Relaxed structures from a DFT study of interstitial H near the interface of pseudomorphic Si0.5Ge0.5 on Si(001)

They can include metastable forms and reference structures, such as a clean host or a free molecule. Learned potentials proposed many of the starting structures, and made any amorphous part.

A periodic cell (Ge60HSi180, charge -1), relaxed in r2SCAN:
241
Lattice="12.174 0 0 0 12.174 0 0 0 33.1968" pbc="T T T"
Ge 7.91 0.592 0.697
Si 11.59 1.815 0.683
Si 3.045 3.019 0.738
Si 6.675 4.262 0.679
Ge 10.345 5.469 0.674
Ge 1.834 6.668 0.723
Si 5.467 7.961 0.696
Ge 9.118 9.159 0.708
Ge 0.629 10.309 0.708
Si 4.269 11.569 0.733
Ge 0.025 0.018 2.118
Si 3.653 1.204 2.118
Ge 7.251 2.449 2.114
Ge 10.996 3.625 2.105
Si 2.414 4.814 2.118
Ge 6.075 6.106 2.06
Ge 9.785 7.314 2.135
Si 1.228 8.494 2.13
Si 4.893 9.759 2.103
Si 8.481 10.958 2.131
Si 1.863 0.611 3.519
Si 5.445 1.789 3.522
Ge 9.127 3.039 3.525
Si 0.626 4.255 3.525
Ge 4.229 5.473 3.505
Ge 7.899 6.726 3.531
Si 11.635 7.877 3.523
Ge 3.056 9.146 3.514
Si 6.682 10.36 3.515
Ge 10.318 11.553 3.512
Ge 1.223 2.425 4.945
Ge 4.862 3.616 4.946
Si 0.022 6.062 4.892
Si 3.646 7.302 4.905
Si 7.284 8.56 4.9
Ge 10.991 9.698 4.909
Si 2.465 11 4.908
Si 6.079 12.169 4.903
Ge 9.723 1.209 4.993
Ge 8.496 4.869 4.967
Si 7.848 0.613 6.329
Ge 10.392 5.475 6.349
Ge 1.843 6.658 6.314
Ge 5.472 7.901 6.292
Ge 9.119 9.088 6.324
Ge 0.643 10.415 6.335
Si 4.264 11.593 6.279
Si 11.574 1.813 6.374
Si 3.035 3.052 6.365
Si 6.685 4.216 6.354
Ge 3.655 1.212 7.744
Si 7.261 2.411 7.718
Si 10.988 3.622 7.725
Si 2.461 4.846 7.747
Ge 1.202 8.52 7.737
Ge 4.85 9.775 7.701
Ge 8.547 10.985 7.723
Si 0.006 0.035 7.782
Ge 6.081 6.048 7.751
Si 9.718 7.276 7.757
Si 5.482 1.86 9.145
Ge 9.127 3.013 9.078
Si 4.245 5.439 9.148
Si 7.919 6.691 9.121
Ge 6.697 10.366 9.149
Si 10.379 11.547 9.138
Si 1.818 0.616 9.158
Ge 0.626 4.235 9.155
Ge 11.524 7.9 9.178
Ge 3.033 9.149 9.177
Ge 9.735 1.179 10.549
Si 4.832 3.636 10.533
Ge 8.512 4.867 10.514
Si 10.915 9.752 10.549
Si 2.402 10.995 10.534
Ge 6.105 0.059 10.575
Si 1.262 2.412 10.568
Si 0.032 6.073 10.558
Ge 3.66 7.259 10.575
Ge 7.312 8.494 10.561
Ge 10.368 5.489 11.939
Ge 0.585 10.362 11.933
Si 7.933 0.616 12.006
Ge 11.601 1.803 11.967
Si 3.049 3.042 11.953
Ge 6.665 4.216 11.951
Si 1.821 6.633 11.959
Si 5.489 7.88 11.963
Si 9.124 9.183 11.951
Ge 4.213 11.599 11.95
Ge 1.221 8.48 13.331
Ge 4.886 9.722 13.336
Si 3.644 1.254 13.352
Si 7.329 2.419 13.375
Ge 10.952 3.651 13.402
Si 2.429 4.842 13.354
Ge 6.057 6.074 13.403
Ge 9.693 7.341 13.355
Si 8.557 10.977 13.353
Si 12.156 12.149 13.384
Ge 1.824 0.612 14.741
Ge 5.477 1.827 14.772
Si 9.098 3.058 14.775
Si 0.629 4.271 14.751
Si 4.209 5.442 14.78
Si 7.908 6.665 14.777
Ge 11.546 7.942 14.791
Ge 3.061 9.075 14.787
Ge 6.731 10.373 14.766
Si 10.353 11.555 14.754
Si 6.084 0 16.189
Ge 9.712 1.211 16.16
Ge 1.206 2.465 16.183
Si 4.864 3.67 16.17
Si 8.513 4.868 16.153
Ge 0.007 6.065 16.187
Si 3.652 7.239 16.181
Ge 7.319 8.489 16.185
Si 10.945 9.776 16.175
Ge 2.442 10.948 16.2
Si 6.698 4.265 17.525
Si 5.45 7.882 17.549
Si 7.879 0.594 17.57
Si 11.547 1.823 17.575
Si 3.066 3.055 17.554
Si 10.318 5.45 17.553
Si 1.845 6.694 17.576
Si 9.159 9.143 17.561
Si 0.577 10.351 17.565
Si 4.288 11.568 17.576
Si 3.636 1.227 18.915
Si 7.285 2.437 18.909
Si 10.934 3.643 18.932
Si 2.443 4.866 18.93
Si 6.088 6.075 18.911
Si 9.744 7.296 18.905
Si 1.207 8.523 18.919
Si 4.851 9.705 18.909
Si 8.503 10.947 18.929
Si 12.158 12.17 18.935
Si 1.821 0.603 20.281
Si 5.439 1.883 20.255
Si 9.11 3.022 20.286
Si 0.605 4.252 20.276
Si 4.264 5.489 20.288
Si 7.919 6.681 20.272
Si 11.562 7.898 20.279
Si 3.025 9.147 20.282
Si 6.687 10.265 20.252
Si 10.327 11.559 20.288
H 7.653 0.509 20.468
Si 6.347 0.081 21.441
Si 1.227 2.434 21.641
Si 8.527 4.858 21.634
Si 0.004 6.078 21.641
Si 3.651 7.319 21.635
Si 7.301 8.488 21.644
Si 10.962 9.734 21.635
Si 9.728 1.207 21.652
Si 4.857 3.67 21.651
Si 2.474 10.978 21.659
Si 4.385 11.607 22.905
Si 11.572 1.824 22.989
Si 3.047 3.038 23.009
Si 6.701 4.256 23.002
Si 10.349 5.471 23
Si 1.83 6.694 22.998
Si 5.474 7.913 23.009
Si 9.13 9.128 22.996
Si 0.624 10.352 22.985
Si 7.948 0.615 23.063
Si 3.672 1.185 24.326
Si 4.868 9.774 24.323
Si 0.009 -0.001 24.354
Si 7.307 2.439 24.386
Si 10.964 3.646 24.359
Si 2.436 4.866 24.362
Si 6.086 6.082 24.361
Si 9.742 7.303 24.358
Si 1.223 8.527 24.354
Si 8.529 10.944 24.384
Si 1.844 0.611 25.701
Si 5.468 1.822 25.716
Si 9.14 3.048 25.728
Si 0.61 4.263 25.722
Si 4.262 5.472 25.723
Si 7.916 6.692 25.72
Si 11.571 7.914 25.717
Si 3.061 9.136 25.699
Si 6.687 10.336 25.715
Si 10.363 11.557 25.724
Si 9.746 1.213 27.081
Si 1.225 2.431 27.072
Si 4.869 3.644 27.082
Si 8.53 4.87 27.087
Si 0.003 6.09 27.084
Si 3.652 7.307 27.069
Si 7.302 8.517 27.079
Si 10.966 9.736 27.087
Si 2.443 10.957 27.064
Si 6.089 12.17 27.071
Si 7.912 0.604 28.435
Si 11.575 1.825 28.438
Si 3.044 3.043 28.441
Si 6.698 4.252 28.441
Si 10.353 5.48 28.448
Si 1.832 6.7 28.44
Si 5.476 7.901 28.434
Si 9.129 9.129 28.44
Si 0.625 10.349 28.435
Si 4.263 11.562 28.432
Si 0.017 0 29.798
Si 3.653 1.212 29.797
Si 7.303 2.423 29.805
Si 10.964 3.648 29.803
Si 2.44 4.872 29.8
Si 6.082 6.076 29.799
Si 9.734 7.304 29.804
Si 1.226 8.529 29.8
Si 4.871 9.731 29.787
Si 8.522 10.958 29.801
Si 11.566 7.918 31.15
Si 10.36 11.569 31.149
Si 1.84 0.602 31.172
Si 5.469 1.823 31.167
Si 9.134 3.033 31.158
Si 0.622 4.252 31.16
Si 4.262 5.474 31.173
Si 7.901 6.692 31.161
Si 3.055 9.13 31.161
Si 6.688 10.345 31.153
Si 9.769 1.217 32.52
Si 1.239 2.431 32.536
Si 4.848 3.642 32.541
Si 8.488 4.851 32.507
Si 0.008 6.088 32.491
Si 3.672 7.314 32.526
Si 7.28 8.52 32.516
Si 10.959 9.744 32.502
Si 2.475 10.954 32.533
Si 6.059 12.16 32.517

A periodic cell (Ge60HSi180, net moment 1 μB), relaxed in r2SCAN:
241
Lattice="12.174 0 0 0 12.174 0 0 0 33.1968" pbc="T T T"
Ge 7.913 0.593 0.699
Si 11.593 1.816 0.684
Si 3.048 3.02 0.739
Si 6.678 4.263 0.68
Ge 10.348 5.47 0.676
Ge 1.837 6.669 0.725
Si 5.469 7.962 0.698
Ge 9.121 9.16 0.71
Ge 0.631 10.309 0.71
Si 4.272 11.57 0.734
Ge 0.027 0.019 2.118
Si 3.655 1.205 2.119
Ge 7.253 2.45 2.115
Ge 10.999 3.626 2.106
Si 2.417 4.815 2.119
Ge 6.078 6.106 2.061
Ge 9.787 7.315 2.136
Si 1.23 8.495 2.131
Si 4.895 9.76 2.103
Si 8.483 10.959 2.132
Si 1.865 0.612 3.519
Si 5.447 1.79 3.522
Ge 9.129 3.04 3.525
Si 0.628 4.256 3.525
Ge 4.232 5.474 3.504
Ge 7.901 6.727 3.531
Si 11.637 7.878 3.523
Ge 3.059 9.147 3.514
Si 6.684 10.361 3.515
Ge 10.32 11.555 3.512
Ge 1.224 2.426 4.944
Ge 4.863 3.617 4.945
Si 0.024 6.063 4.891
Si 3.648 7.303 4.904
Si 7.286 8.56 4.899
Ge 10.993 9.699 4.908
Si 2.467 11.001 4.907
Si 6.081 12.17 4.902
Ge 9.725 1.21 4.992
Ge 8.498 4.87 4.966
Si 7.85 0.614 6.327
Ge 10.394 5.475 6.347
Ge 1.845 6.658 6.312
Ge 5.474 7.902 6.29
Ge 9.122 9.088 6.322
Ge 0.645 10.416 6.333
Si 4.266 11.594 6.278
Si 11.576 1.814 6.373
Si 3.037 3.053 6.363
Si 6.687 4.218 6.353
Ge 3.657 1.213 7.742
Si 7.263 2.412 7.715
Si 10.99 3.623 7.723
Si 2.463 4.847 7.745
Ge 6.082 6.049 7.749
Ge 1.203 8.521 7.734
Ge 4.852 9.775 7.698
Ge 8.549 10.986 7.721
Si 0.007 0.036 7.78
Si 9.72 7.277 7.754
Si 5.484 1.861 9.141
Ge 9.128 3.013 9.074
Si 4.246 5.44 9.145
Si 7.921 6.691 9.118
Ge 6.699 10.366 9.145
Si 10.38 11.547 9.135
Si 1.819 0.617 9.155
Ge 0.628 4.236 9.152
Ge 11.526 7.9 9.175
Ge 3.034 9.15 9.174
Ge 9.736 1.18 10.544
Si 4.834 3.637 10.53
Ge 8.514 4.867 10.51
Si 10.916 9.752 10.545
Si 2.402 10.996 10.531
Ge 6.107 0.059 10.569
Si 1.264 2.413 10.564
Si 0.034 6.073 10.554
Ge 3.661 7.261 10.572
Ge 7.313 8.495 10.557
Si 3.051 3.043 11.95
Ge 6.667 4.217 11.945
Ge 10.37 5.487 11.935
Si 9.125 9.182 11.947
Ge 0.584 10.363 11.929
Ge 4.215 11.6 11.944
Si 7.934 0.616 11.999
Ge 11.602 1.803 11.961
Si 1.822 6.634 11.955
Si 5.49 7.881 11.958
Si 3.645 1.254 13.345
Ge 9.693 7.339 13.349
Ge 1.219 8.48 13.326
Ge 4.885 9.723 13.33
Si 8.557 10.977 13.347
Si 7.331 2.42 13.367
Ge 10.954 3.649 13.398
Si 2.431 4.843 13.35
Ge 6.058 6.074 13.397
Si 12.155 12.151 13.378
Ge 1.825 0.612 14.733
Si 0.632 4.27 14.746
Si 10.352 11.555 14.749
Ge 5.479 1.828 14.765
Si 9.098 3.056 14.77
Si 4.211 5.446 14.775
Si 7.909 6.663 14.77
Ge 11.544 7.94 14.786
Ge 3.061 9.075 14.78
Ge 6.732 10.375 14.757
Si 8.517 4.866 16.147
Si 6.082 0 16.182
Ge 9.714 1.211 16.157
Ge 1.21 2.462 16.177
Si 4.863 3.669 16.161
Ge 0.008 6.063 16.181
Si 3.652 7.243 16.178
Ge 7.317 8.489 16.175
Si 10.947 9.778 16.169
Ge 2.439 10.947 16.191
Si 6.693 4.274 17.513
Si 10.32 5.449 17.549
Si 5.454 7.883 17.545
Si 9.161 9.132 17.549
Si 7.877 0.593 17.566
Si 11.548 1.826 17.567
Si 3.068 3.058 17.551
Si 1.845 6.693 17.569
Si 0.576 10.351 17.561
Si 4.286 11.566 17.562
Si 12.152 -0.001 18.924
Si 3.636 1.22 18.904
Si 7.278 2.45 18.895
Si 10.933 3.64 18.927
Si 2.44 4.866 18.925
Si 6.088 6.077 18.909
Si 9.747 7.293 18.902
Si 1.206 8.521 18.911
Si 4.852 9.712 18.9
Si 8.508 10.932 18.914
Si 1.816 0.61 20.269
Si 5.438 1.877 20.254
Si 9.107 3.025 20.284
Si 0.602 4.255 20.272
Si 4.263 5.484 20.28
Si 7.92 6.682 20.265
Si 11.565 7.897 20.275
Si 3.031 9.133 20.271
Si 6.689 10.271 20.254
Si 10.326 11.561 20.286
H 7.465 0.485 20.595
Si 6.214 0.035 21.54
Si 1.223 2.436 21.636
Si 8.526 4.862 21.635
Si 0.004 6.079 21.639
Si 3.653 7.311 21.634
Si 7.312 8.49 21.645
Si 10.963 9.733 21.631
Si 2.449 10.966 21.629
Si 9.738 1.212 21.661
Si 4.863 3.671 21.653
Si 11.577 1.828 22.997
Si 3.043 3.048 23.002
Si 6.703 4.26 23.003
Si 10.352 5.472 22.998
Si 1.831 6.694 22.997
Si 5.481 7.904 23.001
Si 9.139 9.124 22.999
Si 0.619 10.35 22.993
Si 4.287 11.574 22.977
Si 7.944 0.61 23.06
Si 3.669 1.218 24.346
Si 4.887 9.746 24.343
Si 0.009 0 24.356
Si 7.309 2.444 24.382
Si 10.965 3.65 24.362
Si 2.437 4.871 24.364
Si 6.091 6.082 24.366
Si 9.746 7.299 24.361
Si 1.224 8.523 24.354
Si 8.535 10.938 24.382
Si 1.839 0.607 25.71
Si 5.481 1.827 25.726
Si 9.144 3.044 25.73
Si 0.613 4.265 25.724
Si 4.265 5.473 25.724
Si 7.921 6.691 25.723
Si 11.573 7.913 25.721
Si 3.054 9.136 25.706
Si 6.7 10.339 25.727
Si 10.364 11.561 25.728
Si 9.748 1.214 27.087
Si 1.229 2.435 27.076
Si 4.874 3.649 27.087
Si 8.531 4.868 27.089
Si 0.006 6.09 27.086
Si 3.658 7.307 27.072
Si 7.309 8.514 27.085
Si 10.967 9.736 27.088
Si 2.446 10.958 27.072
Si 6.093 12.171 27.08
Si 7.916 0.605 28.442
Si 11.58 1.824 28.441
Si 3.049 3.043 28.444
Si 6.703 4.253 28.446
Si 10.355 5.478 28.448
Si 1.835 6.702 28.442
Si 5.48 7.903 28.438
Si 9.134 9.13 28.445
Si 0.624 10.35 28.438
Si 4.267 11.563 28.438
Si 0.02 0.001 29.802
Si 3.656 1.214 29.801
Si 7.306 2.425 29.81
Si 10.968 3.648 29.804
Si 2.445 4.874 29.802
Si 6.085 6.078 29.803
Si 9.737 7.302 29.806
Si 1.227 8.529 29.803
Si 4.874 9.731 29.791
Si 8.525 10.958 29.806
Si 1.843 0.603 31.175
Si 5.472 1.824 31.171
Si 9.138 3.034 31.16
Si 0.626 4.254 31.161
Si 4.265 5.476 31.176
Si 7.904 6.693 31.163
Si 11.568 7.918 31.152
Si 3.057 9.131 31.163
Si 6.69 10.345 31.156
Si 10.363 11.57 31.153
Si 9.772 1.218 32.523
Si 1.242 2.433 32.537
Si 4.852 3.644 32.543
Si 8.492 4.851 32.509
Si 0.011 6.089 32.493
Si 3.674 7.315 32.528
Si 7.283 8.52 32.518
Si 10.961 9.744 32.504
Si 2.477 10.955 32.535
Si 6.062 12.161 32.52

A periodic cell (Ge60HSi180, charge -1), relaxed in r2SCAN:
241
Lattice="12.174 0 0 0 12.174 0 0 0 33.1968" pbc="T T T"
Ge 7.905 0.601 0.702
Si 11.586 1.824 0.685
Si 3.04 3.029 0.741
Si 6.668 4.273 0.685
Ge 10.34 5.478 0.679
Ge 1.829 6.677 0.728
Si 5.462 7.972 0.7
Ge 9.114 9.169 0.713
Ge 0.626 10.319 0.713
Si 4.264 11.578 0.736
Ge 0.022 0.028 2.122
Si 3.649 1.213 2.12
Ge 7.247 2.458 2.116
Ge 10.993 3.633 2.108
Si 2.411 4.822 2.121
Ge 6.07 6.115 2.063
Ge 9.781 7.323 2.138
Si 1.225 8.503 2.135
Si 4.89 9.768 2.105
Si 8.478 10.967 2.135
Si 1.862 0.617 3.521
Si 5.443 1.794 3.522
Ge 9.125 3.044 3.525
Si 0.624 4.26 3.526
Ge 4.227 5.478 3.507
Ge 7.897 6.731 3.532
Si 11.633 7.882 3.524
Ge 3.056 9.151 3.516
Si 6.681 10.364 3.516
Ge 10.317 11.559 3.513
Ge 1.223 2.429 4.944
Ge 4.862 3.62 4.945
Si 0.023 6.066 4.89
Si 3.646 7.306 4.905
Si 7.285 8.564 4.899
Ge 10.991 9.701 4.907
Si 2.466 11.004 4.907
Si 6.08 12.173 4.902
Ge 9.723 1.213 4.991
Ge 8.497 4.873 4.965
Si 7.851 0.613 6.326
Ge 10.395 5.475 6.346
Ge 1.844 6.658 6.311
Ge 5.475 7.901 6.29
Ge 9.123 9.088 6.322
Ge 0.645 10.415 6.331
Si 4.267 11.594 6.276
Si 11.576 1.813 6.372
Si 3.038 3.053 6.362
Si 6.688 4.216 6.351
Ge 3.659 1.212 7.739
Si 7.265 2.41 7.712
Si 10.992 3.622 7.721
Si 2.466 4.846 7.742
Ge 6.087 6.047 7.746
Ge 1.206 8.52 7.733
Ge 4.854 9.774 7.697
Ge 8.551 10.985 7.72
Si 0.008 0.034 7.778
Si 9.722 7.276 7.754
Si 1.821 0.611 9.15
Si 5.487 1.856 9.137
Ge 9.132 3.009 9.071
Ge 0.632 4.231 9.148
Si 4.252 5.434 9.139
Si 7.926 6.686 9.117
Ge 6.703 10.361 9.143
Si 10.384 11.543 9.133
Ge 11.531 7.897 9.173
Ge 3.039 9.145 9.171
Ge 9.742 1.175 10.541
Si 4.839 3.63 10.524
Ge 8.521 4.861 10.507
Si 0.042 6.068 10.549
Si 10.921 9.746 10.542
Si 2.408 10.991 10.524
Ge 6.113 0.054 10.567
Si 1.267 2.405 10.555
Ge 3.672 7.252 10.564
Ge 7.319 8.49 10.555
Si 3.056 3.03 11.939
Ge 6.674 4.207 11.941
Ge 10.381 5.478 11.931
Si 1.837 6.621 11.945
Si 9.133 9.173 11.946
Ge 0.593 10.356 11.921
Ge 4.221 11.592 11.939
Si 7.941 0.609 11.998
Ge 11.61 1.796 11.957
Si 5.498 7.872 11.955
Si 3.655 1.245 13.339
Si 2.438 4.824 13.339
Ge 9.702 7.327 13.345
Ge 1.239 8.469 13.309
Ge 4.894 9.714 13.322
Si 8.568 10.969 13.341
Si 7.34 2.411 13.364
Ge 10.965 3.642 13.398
Ge 6.065 6.061 13.391
Si 12.167 12.144 13.373
Ge 1.837 0.603 14.73
Si 0.645 4.258 14.746
Ge 6.743 10.364 14.747
Si 10.367 11.546 14.739
Ge 5.488 1.817 14.76
Si 9.107 3.051 14.764
Si 4.217 5.42 14.759
Si 7.917 6.647 14.765
Ge 11.568 7.925 14.765
Ge 3.072 9.063 14.773
Ge 9.732 1.206 16.144
Si 10.977 9.761 16.142
Ge 1.227 2.451 16.179
Si 4.869 3.653 16.163
Si 8.52 4.852 16.154
Ge 0.019 6.055 16.174
Si 3.651 7.213 16.151
Ge 7.325 8.476 16.166
Ge 2.454 10.938 16.187
Si 6.092 12.163 16.176
Si 7.891 0.59 17.548
Si 6.695 4.251 17.525
Si 10.331 5.444 17.543
Si 5.453 7.842 17.513
Si 9.194 9.106 17.515
Si 11.559 1.821 17.563
Si 3.084 3.045 17.563
Si 1.853 6.687 17.565
Si 0.591 10.344 17.555
Si 4.301 11.564 17.562
Si 4.84 9.665 18.841
Si 8.587 10.926 18.845
Si 3.664 1.208 18.92
Si 7.306 2.426 18.9
Si 10.95 3.638 18.92
Si 2.447 4.863 18.926
Si 6.092 6.061 18.907
Si 9.758 7.286 18.898
Si 1.224 8.518 18.909
Si 12.171 12.172 18.918
Si 6.814 10.005 20.012
Si 1.824 0.621 20.275
Si 5.457 1.913 20.271
Si 9.129 3.022 20.275
Si 0.607 4.26 20.276
Si 4.259 5.505 20.283
Si 7.932 6.653 20.259
Si 11.576 7.897 20.27
Si 3.042 9.147 20.278
Si 10.347 11.556 20.282
H 6.373 11.26 20.944
Si 9.734 1.208 21.637
Si 1.209 2.442 21.643
Si 8.531 4.846 21.639
Si 0.004 6.083 21.64
Si 3.644 7.329 21.64
Si 7.333 8.44 21.648
Si 10.961 9.729 21.631
Si 2.43 10.973 21.634
Si 4.858 3.7 21.657
Si 5.967 0.341 21.904
Si 11.554 1.835 23.002
Si 3.034 3.059 23.007
Si 6.697 4.279 23.009
Si 10.348 5.481 23
Si 1.823 6.709 23.002
Si 5.471 7.929 22.999
Si 9.133 9.14 22.997
Si 0.605 10.359 22.998
Si 7.944 0.665 23.07
Si 4.191 11.598 23.069
Si 12.161 0.01 24.365
Si 3.615 1.254 24.403
Si 7.31 2.479 24.4
Si 10.952 3.661 24.369
Si 2.427 4.884 24.366
Si 6.086 6.105 24.364
Si 9.736 7.312 24.36
Si 1.213 8.534 24.36
Si 4.869 9.751 24.364
Si 8.514 10.957 24.365
Si 5.471 1.844 25.731
Si 0.601 4.279 25.73
Si 4.258 5.489 25.723
Si 7.912 6.712 25.727
Si 11.56 7.929 25.725
Si 3.037 9.145 25.722
Si 6.688 10.361 25.728
Si 10.338 11.578 25.727
Si 1.791 0.637 25.752
Si 9.138 3.076 25.757
Si 6.078 0.015 27.089
Si 9.733 1.23 27.095
Si 1.194 2.462 27.105
Si 4.866 3.666 27.093
Si 8.521 4.897 27.107
Si 12.166 6.105 27.089
Si 3.644 7.316 27.081
Si 7.299 8.534 27.087
Si 10.948 9.753 27.089
Si 2.426 10.972 27.082
Si 7.903 0.621 28.449
Si 3.037 3.06 28.45
Si 1.821 6.713 28.446
Si 5.47 7.919 28.44
Si 0.605 10.364 28.442
Si 4.252 11.578 28.442
Si 11.553 1.844 28.461
Si 6.691 4.272 28.455
Si 10.345 5.501 28.46
Si 9.121 9.146 28.451
Si 0.006 0.016 29.81
Si 3.644 1.229 29.804
Si 7.293 2.44 29.814
Si 10.947 3.667 29.819
Si 2.432 4.887 29.809
Si 6.075 6.095 29.808
Si 9.728 7.321 29.816
Si 1.213 8.543 29.806
Si 4.862 9.745 29.793
Si 8.514 10.973 29.811
Si 1.832 0.615 31.18
Si 5.461 1.836 31.174
Si 9.122 3.049 31.172
Si 0.614 4.265 31.169
Si 4.255 5.49 31.18
Si 7.895 6.707 31.17
Si 11.56 7.932 31.162
Si 3.045 9.143 31.166
Si 6.68 10.358 31.159
Si 10.351 11.583 31.16
Si 9.762 1.23 32.527
Si 1.232 2.442 32.54
Si 4.842 3.655 32.546
Si 8.479 4.865 32.517
Si 0.002 6.1 32.497
Si 3.664 7.327 32.532
Si 7.274 8.533 32.522
Si 10.954 9.757 32.509
Si 2.47 10.966 32.537
Si 6.052 12.172 32.522
